Relaxed structures from a DFT study of an ordered alloy with Be on 1 of 8 Ga sites in GaN (P63mc); wurtzite structure, neutral Ga7BeN8 cell of symmetry P3m1, in tension along [0001]

They can include metastable forms, forms that only their symmetry keeps from distorting, and reference structures, such as a clean host or a free molecule. Many lattices were held, and may come from another functional.

The crystal with its guest (Ga7BeN8), relaxed in r2SCAN with the lattice free:
{"group": "P3m1", "cell": {"a": 6.286, "c": 5.124}, "sites": [["Be", "1c", "2/3", "1/3", 0.9967], ["Ga", "1a", 0, 0, 0.5001], ["Ga", "3d", 0.1683, 0.3367, 0.0015], ["Ga", "3d", 0.5045, 0.009, 0.4975], ["N", "1a", 0, 0, 0.1226], ["N", "1c", "2/3", "1/3", 0.6501], ["N", "3d", 0.1674, 0.3348, 0.6214], ["N", "3d", 0.5088, 0.0175, 0.1178]]}

The crystal with its guest (Ga7BeN8), relaxed in r2SCAN with its tensile strain held at 1% and its other strains free:
{"group": "P3m1", "cell": {"a": 6.273, "c": 5.175}, "sites": [["Be", "1b", "1/3", "2/3", 0.9966], ["Ga", "1a", 0, 0, 0.4987], ["Ga", "3d", 0.0088, 0.5044, 0.4965], ["Ga", "3d", 0.3365, 0.1683, 0], ["N", "1a", 0, 0, 0.1237], ["N", "1b", "1/3", "2/3", 0.6506], ["N", "3d", 0.0174, 0.5087, 0.1191], ["N", "3d", 0.3347, 0.1673, 0.6225]]}

The crystal with its guest (Ga7BeN8), relaxed in r2SCAN with its tensile strain held at 2.5% and its other strains free:
{"group": "P3m1", "cell": {"a": 6.254, "c": 5.252}, "sites": [["Be", "1a", 0, 0, 0.0038], ["Ga", "1c", "2/3", "1/3", 0.5028], ["Ga", "3d", 0.0031, 0.5015, 0.0015], ["Ga", "3d", 0.1624, 0.3248, 0.5049], ["N", "1a", 0, 0, 0.3491], ["N", "1c", "2/3", "1/3", 0.8748], ["N", "3d", 0.0012, 0.5006, 0.376], ["N", "3d", 0.1581, 0.3162, 0.8793]]}

The crystal with its guest (Ga7BeN8), relaxed in r2SCAN with its tensile strain held at 5% and its other strains free:
{"group": "P3m1", "cell": {"a": 6.227, "c": 5.38}, "sites": [["Be", "1b", "1/3", "2/3", 0.0034], ["Ga", "1a", 0, 0, 0.5049], ["Ga", "3d", 0.0081, 0.504, 0.5071], ["Ga", "3d", 0.336, 0.168, 0.0039], ["N", "1a", 0, 0, 0.8725], ["N", "1b", "1/3", "2/3", 0.3492], ["N", "3d", 0.0166, 0.5083, 0.8771], ["N", "3d", 0.3344, 0.1672, 0.3739]]}

The crystal with its guest (Ga7BeN8), relaxed in r2SCAN with its tensile strain held at 7.5% and its other strains free:
{"group": "P3m1", "cell": {"a": 6.206, "c": 5.508}, "sites": [["Be", "1b", "1/3", "2/3", 0.0052], ["Ga", "1a", 0, 0, 0.4941], ["Ga", "3d", 0.0076, 0.5038, 0.4909], ["Ga", "3d", 0.3359, 0.168, 0.995], ["N", "1a", 0, 0, 0.1292], ["N", "1b", "1/3", "2/3", 0.6459], ["N", "3d", 0.0166, 0.5083, 0.1236], ["N", "3d", 0.3344, 0.1672, 0.627]]}

The crystal with its guest (Ga7BeN8), relaxed in r2SCAN with its tensile strain held at 10% and its other strains free:
{"group": "P3m1", "cell": {"a": 6.218, "c": 5.636}, "sites": [["Be", "1b", "1/3", "2/3", 0.0761], ["Ga", "1a", 0, 0, 0.4932], ["Ga", "3d", 0.3348, 0.1674, 0.9941], ["Ga", "3d", 0.5006, 0.0011, 0.488], ["N", "1a", 0, 0, 0.1287], ["N", "1b", "1/3", "2/3", 0.5899], ["N", "3d", 0.014, 0.507, 0.123], ["N", "3d", 0.3341, 0.167, 0.6269]]}

The crystal with its guest (Ga7BeN8), relaxed in r2SCAN with its tensile strain held at 12.5% and its other strains free:
{"group": "P3m1", "cell": {"a": 6.217, "c": 5.765}, "sites": [["Be", "1a", 0, 0, 0.9032], ["Ga", "1c", "2/3", "1/3", 0.5051], ["Ga", "3d", 0.0015, 0.5007, 0.0046], ["Ga", "3d", 0.1692, 0.3385, 0.5134], ["N", "1a", 0, 0, 0.4338], ["N", "1c", "2/3", "1/3", 0.8716], ["N", "3d", 0.0007, 0.5004, 0.3737], ["N", "3d", 0.1605, 0.321, 0.8758]]}

The crystal with its guest (Ga7BeN8), relaxed in r2SCAN with its tensile strain held at 8.75% and its other strains free:
{"group": "P3m1", "cell": {"a": 6.199, "c": 5.572}, "sites": [["Be", "1a", 0, 0, 0.9826], ["Ga", "1c", "2/3", "1/3", 0.507], ["Ga", "3d", 0.0027, 0.5013, 0.0059], ["Ga", "3d", 0.1633, 0.3266, 0.5099], ["N", "1a", 0, 0, 0.3614], ["N", "1c", "2/3", "1/3", 0.8709], ["N", "3d", 0.0008, 0.5004, 0.3729], ["N", "3d", 0.1587, 0.3174, 0.8761]]}

The crystal with its guest (Ga7BeN8), relaxed in r2SCAN with its tensile strain held at 9.38% and its other strains free:
{"group": "P3m1", "cell": {"a": 6.195, "c": 5.605}, "sites": [["Be", "1a", 0, 0, 0.9711], ["Ga", "1c", "2/3", "1/3", 0.5072], ["Ga", "3d", 0.0025, 0.5012, 0.0062], ["Ga", "3d", 0.1635, 0.327, 0.5112], ["N", "1a", 0, 0, 0.3677], ["N", "1c", "2/3", "1/3", 0.8709], ["N", "3d", 0.0009, 0.5005, 0.3731], ["N", "3d", 0.1589, 0.3178, 0.8759]]}

The crystal with its guest (Ga7BeN8), relaxed in r2SCAN with its tensile strain held at 9.69% and its other strains free:
{"group": "P3m1", "cell": {"a": 6.198, "c": 5.621}, "sites": [["Be", "1b", "1/3", "2/3", 0.9581], ["Ga", "1a", 0, 0, 0.5073], ["Ga", "3d", 0.005, 0.5025, 0.5117], ["Ga", "3d", 0.3357, 0.1679, 0.0063], ["N", "1a", 0, 0, 0.871], ["N", "1b", "1/3", "2/3", 0.377], ["N", "3d", 0.0152, 0.5076, 0.8762], ["N", "3d", 0.3343, 0.1671, 0.3733]]}

The crystal with its guest (Ga7BeN8), relaxed in PBEsol with the lattice free:
{"group": "P3m1", "cell": {"a": 6.278, "c": 5.122}, "sites": [["Be", "1b", "1/3", "2/3", 0.9973], ["Ga", "1a", 0, 0, 0.5001], ["Ga", "3d", 0.0093, 0.5046, 0.4972], ["Ga", "3d", 0.3369, 0.1684, 0.0014], ["N", "1a", 0, 0, 0.1226], ["N", "1b", "1/3", "2/3", 0.6514], ["N", "3d", 0.0187, 0.5093, 0.1174], ["N", "3d", 0.335, 0.1675, 0.6214]]}

The crystal with its guest (Ga7BeN8), relaxed in PBEsol with its tensile strain held at 1% and its other strains free:
{"group": "P3m1", "cell": {"a": 6.265, "c": 5.173}, "sites": [["Be", "1a", 0, 0, 0.003], ["Ga", "1c", "2/3", "1/3", 0.5011], ["Ga", "3d", 0.0034, 0.5017, 0.9999], ["Ga", "3d", 0.1621, 0.3242, 0.5039], ["N", "1a", 0, 0, 0.3482], ["N", "1c", "2/3", "1/3", 0.8761], ["N", "3d", 0.0016, 0.5008, 0.3774], ["N", "3d", 0.1574, 0.3148, 0.8813]]}

The crystal with its guest (Ga7BeN8), relaxed in PBEsol with its tensile strain held at 2.5% and its other strains free:
{"group": "P3m1", "cell": {"a": 6.246, "c": 5.25}, "sites": [["Be", "1b", "1/3", "2/3", 0.9963], ["Ga", "1a", 0, 0, 0.4972], ["Ga", "3d", 0.0089, 0.5044, 0.4945], ["Ga", "3d", 0.3366, 0.1683, 0.9983], ["N", "1a", 0, 0, 0.1256], ["N", "1b", "1/3", "2/3", 0.6524], ["N", "3d", 0.0183, 0.5091, 0.1204], ["N", "3d", 0.3348, 0.1674, 0.6242]]}

The crystal with its guest (Ga7BeN8), relaxed in PBEsol with its tensile strain held at 5% and its other strains free:
{"group": "P3m1", "cell": {"a": 6.218, "c": 5.378}, "sites": [["Be", "1a", 0, 0, 0.0031], ["Ga", "1c", "2/3", "1/3", 0.5048], ["Ga", "3d", 0.003, 0.5015, 0.0039], ["Ga", "3d", 0.1624, 0.3249, 0.5076], ["N", "1a", 0, 0, 0.348], ["N", "1c", "2/3", "1/3", 0.8719], ["N", "3d", 0.0013, 0.5006, 0.3737], ["N", "3d", 0.1577, 0.3154, 0.8774]]}

The crystal with its guest (Ga7BeN8), relaxed in PBEsol with its tensile strain held at 7.5% and its other strains free:
{"group": "P3m1", "cell": {"a": 6.196, "c": 5.506}, "sites": [["Be", "1b", "1/3", "2/3", 0.0022], ["Ga", "1a", 0, 0, 0.4935], ["Ga", "3d", 0.008, 0.504, 0.4907], ["Ga", "3d", 0.3362, 0.1681, 0.9945], ["N", "1a", 0, 0, 0.1295], ["N", "1b", "1/3", "2/3", 0.6492], ["N", "3d", 0.0176, 0.5088, 0.1238], ["N", "3d", 0.3345, 0.1672, 0.6274]]}

The crystal with its guest (Ga7BeN8), relaxed in PBEsol with its tensile strain held at 12.5% and its other strains free:
{"group": "P3m1", "cell": {"a": 6.204, "c": 5.762}, "sites": [["Be", "1b", "1/3", "2/3", 0.9083], ["Ga", "1a", 0, 0, 0.5061], ["Ga", "3d", 0.3349, 0.1675, 0.005], ["Ga", "3d", 0.5018, 0.0036, 0.5143], ["N", "1a", 0, 0, 0.8711], ["N", "1b", "1/3", "2/3", 0.4239], ["N", "3d", 0.013, 0.5065, 0.876], ["N", "3d", 0.3343, 0.1672, 0.3735]]}

The crystal with its guest (Ga7BeN8), relaxed in PBEsol with its tensile strain held at 8.75% and its other strains free:
{"group": "P3m1", "cell": {"a": 6.188, "c": 5.57}, "sites": [["Be", "1a", 0, 0, 0.9892], ["Ga", "1c", "2/3", "1/3", 0.5075], ["Ga", "3d", 0.0029, 0.5015, 0.0061], ["Ga", "3d", 0.163, 0.3259, 0.5101], ["N", "1a", 0, 0, 0.3558], ["N", "1c", "2/3", "1/3", 0.8705], ["N", "3d", 0.001, 0.5005, 0.3724], ["N", "3d", 0.1581, 0.3161, 0.8757]]}

The crystal with its guest (Ga7BeN8), relaxed in PBEsol with its tensile strain held at 11.25% and its other strains free:
{"group": "P3m1", "cell": {"a": 6.199, "c": 5.698}, "sites": [["Be", "1b", "1/3", "2/3", 0.0779], ["Ga", "1a", 0, 0, 0.4927], ["Ga", "3d", 0.3352, 0.1676, 0.9936], ["Ga", "3d", 0.5005, 0.001, 0.4862], ["N", "1a", 0, 0, 0.1292], ["N", "1b", "1/3", "2/3", 0.5905], ["N", "3d", 0.0135, 0.5068, 0.1242], ["N", "3d", 0.3343, 0.1671, 0.6273]]}

The crystal with its guest (Ga7BeN8), relaxed in PBEsol with its tensile strain held at 10.63% and its other strains free:
{"group": "P3m1", "cell": {"a": 6.178, "c": 5.666}, "sites": [["Be", "1a", 0, 0, 0.9663], ["Ga", "1c", "2/3", "1/3", 0.5081], ["Ga", "3d", 0.0028, 0.5014, 0.0067], ["Ga", "3d", 0.1637, 0.3275, 0.5124], ["N", "1a", 0, 0, 0.3702], ["N", "1c", "2/3", "1/3", 0.8703], ["N", "3d", 0.0011, 0.5005, 0.3725], ["N", "3d", 0.1587, 0.3175, 0.8754]]}

The crystal with its guest (Ga7BeN8), relaxed in PBEsol with its tensile strain held at 10% and its other strains free:
{"group": "P3m1", "cell": {"a": 6.18, "c": 5.634}, "sites": [["Be", "1c", "2/3", "1/3", 0.021], ["Ga", "1a", 0, 0, 0.4921], ["Ga", "3d", 0.1681, 0.3362, 0.9935], ["Ga", "3d", 0.5034, 0.0067, 0.4887], ["N", "1a", 0, 0, 0.1298], ["N", "1c", "2/3", "1/3", 0.6379], ["N", "3d", 0.1672, 0.3344, 0.6276], ["N", "3d", 0.5083, 0.0166, 0.1246]]}

The crystal with its guest (Ga7BeN8), relaxed in PBEsol with its tensile strain held at 10.94% and its other strains free:
{"group": "P3m1", "cell": {"a": 6.182, "c": 5.682}, "sites": [["Be", "1c", "2/3", "1/3", 0.0468], ["Ga", "1b", "1/3", "2/3", 0.4917], ["Ga", "3d", 0.1654, 0.3307, 0.9931], ["Ga", "3d", 0.3378, 0.1689, 0.4871], ["N", "1b", "1/3", "2/3", 0.1294], ["N", "1c", "2/3", "1/3", 0.6201], ["N", "3d", 0.1661, 0.3323, 0.6273], ["N", "3d", 0.3485, 0.1743, 0.1245]]}

The crystal with its guest (Ga7BeN8), relaxed in PBEsol with its tensile strain held at 10.32% and its other strains free:
{"group": "P3m1", "cell": {"a": 6.179, "c": 5.65}, "sites": [["Be", "1b", "1/3", "2/3", 0.0241], ["Ga", "1a", 0, 0, 0.492], ["Ga", "3d", 0.0065, 0.5033, 0.4884], ["Ga", "3d", 0.3362, 0.1681, 0.9934], ["N", "1a", 0, 0, 0.1297], ["N", "1b", "1/3", "2/3", 0.636], ["N", "3d", 0.0164, 0.5082, 0.1246], ["N", "3d", 0.3343, 0.1672, 0.6276]]}

The crystal with its guest (Ga7BeN8), relaxed in RPBE with the lattice free:
{"group": "P3m1", "cell": {"a": 6.396, "c": 5.211}, "sites": [["Be", "1b", "1/3", "2/3", 0.9967], ["Ga", "1a", 0, 0, 0.5004], ["Ga", "3d", 0.0093, 0.5046, 0.4974], ["Ga", "3d", 0.3367, 0.1683, 0.0018], ["N", "1a", 0, 0, 0.1227], ["N", "1b", "1/3", "2/3", 0.6514], ["N", "3d", 0.019, 0.5095, 0.1172], ["N", "3d", 0.3348, 0.1674, 0.6212]]}

The crystal with its guest (Ga7BeN8), relaxed in RPBE with its tensile strain held at 1% and its other strains free:
{"group": "P3m1", "cell": {"a": 6.383, "c": 5.263}, "sites": [["Be", "1c", "2/3", "1/3", 0.9967], ["Ga", "1a", 0, 0, 0.4993], ["Ga", "3d", 0.1683, 0.3366, 0.0005], ["Ga", "3d", 0.5046, 0.0091, 0.4964], ["N", "1a", 0, 0, 0.1238], ["N", "1c", "2/3", "1/3", 0.6517], ["N", "3d", 0.1674, 0.3347, 0.6223], ["N", "3d", 0.5094, 0.0189, 0.1183]]}

The crystal with its guest (Ga7BeN8), relaxed in RPBE with its tensile strain held at 2.5% and its other strains free:
{"group": "P3m1", "cell": {"a": 6.366, "c": 5.341}, "sites": [["Be", "1c", "2/3", "1/3", 0.9965], ["Ga", "1b", "1/3", "2/3", 0.4978], ["Ga", "3d", 0.1651, 0.3302, 0.9989], ["Ga", "3d", 0.3422, 0.1711, 0.495], ["N", "1b", "1/3", "2/3", 0.1253], ["N", "1c", "2/3", "1/3", 0.6521], ["N", "3d", 0.166, 0.3321, 0.6237], ["N", "3d", 0.352, 0.176, 0.1198]]}

The crystal with its guest (Ga7BeN8), relaxed in RPBE with its tensile strain held at 5% and its other strains free:
{"group": "P3m1", "cell": {"a": 6.339, "c": 5.472}, "sites": [["Be", "1b", "1/3", "2/3", 0.9989], ["Ga", "1a", 0, 0, 0.4956], ["Ga", "3d", 0.0084, 0.5042, 0.4932], ["Ga", "3d", 0.3363, 0.1681, 0.9968], ["N", "1a", 0, 0, 0.1273], ["N", "1b", "1/3", "2/3", 0.6513], ["N", "3d", 0.0184, 0.5092, 0.1216], ["N", "3d", 0.3344, 0.1672, 0.6254]]}

The crystal with its guest (Ga7BeN8), relaxed in RPBE with its tensile strain held at 7.5% and its other strains free:
{"group": "P3m1", "cell": {"a": 6.32, "c": 5.602}, "sites": [["Be", "1a", 0, 0, 0.9922], ["Ga", "1c", "2/3", "1/3", 0.5059], ["Ga", "3d", 0.003, 0.5015, 0.0042], ["Ga", "3d", 0.1627, 0.3254, 0.5082], ["N", "1a", 0, 0, 0.3537], ["N", "1c", "2/3", "1/3", 0.8721], ["N", "3d", 0.0009, 0.5004, 0.3739], ["N", "3d", 0.1575, 0.315, 0.8776]]}

The crystal with its guest (Ga7BeN8), relaxed in RPBE with its tensile strain held at 10% and its other strains free:
{"group": "P3m1", "cell": {"a": 6.345, "c": 5.732}, "sites": [["Be", "1a", 0, 0, 0.9074], ["Ga", "1c", "2/3", "1/3", 0.505], ["Ga", "3d", 0.0013, 0.5007, 0.0033], ["Ga", "3d", 0.1686, 0.3373, 0.5113], ["N", "1a", 0, 0, 0.4283], ["N", "1c", "2/3", "1/3", 0.8724], ["N", "3d", 0.0007, 0.5004, 0.3742], ["N", "3d", 0.1591, 0.3181, 0.8788]]}

The crystal with its guest (Ga7BeN8), relaxed in RPBE with its tensile strain held at 6.25% and its other strains free:
{"group": "P3m1", "cell": {"a": 6.329, "c": 5.537}, "sites": [["Be", "1b", "1/3", "2/3", 0.9968], ["Ga", "1a", 0, 0, 0.505], ["Ga", "3d", 0.0082, 0.5041, 0.5077], ["Ga", "3d", 0.3362, 0.1681, 0.0038], ["N", "1a", 0, 0, 0.8721], ["N", "1b", "1/3", "2/3", 0.3512], ["N", "3d", 0.0183, 0.5092, 0.8779], ["N", "3d", 0.3344, 0.1672, 0.3741]]}

The crystal with its guest (Ga7BeN8), relaxed in RPBE with its tensile strain held at 8.75% and its other strains free:
{"group": "P3m1", "cell": {"a": 6.346, "c": 5.667}, "sites": [["Be", "1a", 0, 0, 0.9207], ["Ga", "1c", "2/3", "1/3", 0.5058], ["Ga", "3d", 0.0014, 0.5007, 0.0041], ["Ga", "3d", 0.1674, 0.3347, 0.5102], ["N", "1a", 0, 0, 0.4127], ["N", "1c", "2/3", "1/3", 0.8724], ["N", "3d", 0.0008, 0.5004, 0.3744], ["N", "3d", 0.1586, 0.3171, 0.8794]]}

The crystal with its guest (Ga7BeN8), relaxed in RPBE with its tensile strain held at 8.12% and its other strains free:
{"group": "P3m1", "cell": {"a": 6.316, "c": 5.634}, "sites": [["Be", "1c", "2/3", "1/3", 0.014], ["Ga", "1b", "1/3", "2/3", 0.4946], ["Ga", "3d", 0.1653, 0.3306, 0.9957], ["Ga", "3d", 0.3411, 0.1706, 0.4909], ["N", "1b", "1/3", "2/3", 0.1288], ["N", "1c", "2/3", "1/3", 0.6426], ["N", "3d", 0.1661, 0.3322, 0.626], ["N", "3d", 0.3516, 0.1758, 0.1221]]}

The crystal with its guest (Ga7BeN8), relaxed in RPBE with its tensile strain held at 8.43% and its other strains free:
{"group": "P3m1", "cell": {"a": 6.316, "c": 5.65}, "sites": [["Be", "1a", 0, 0, 0.9783], ["Ga", "1c", "2/3", "1/3", 0.5061], ["Ga", "3d", 0.0028, 0.5014, 0.0047], ["Ga", "3d", 0.163, 0.3261, 0.5095], ["N", "1a", 0, 0, 0.3621], ["N", "1c", "2/3", "1/3", 0.8717], ["N", "3d", 0.001, 0.5005, 0.3741], ["N", "3d", 0.1577, 0.3155, 0.8777]]}

The crystal (GaN), relaxed in PBEsol with its tensile strain held at 14.43% and its other strains free:
{"group": "P6_3mc", "cell": {"a": 3.146, "c": 5.939}, "sites": [["Ga", "2b", "1/3", "2/3", 0.9991], ["N", "2b", "1/3", "2/3", 0.3779]]}
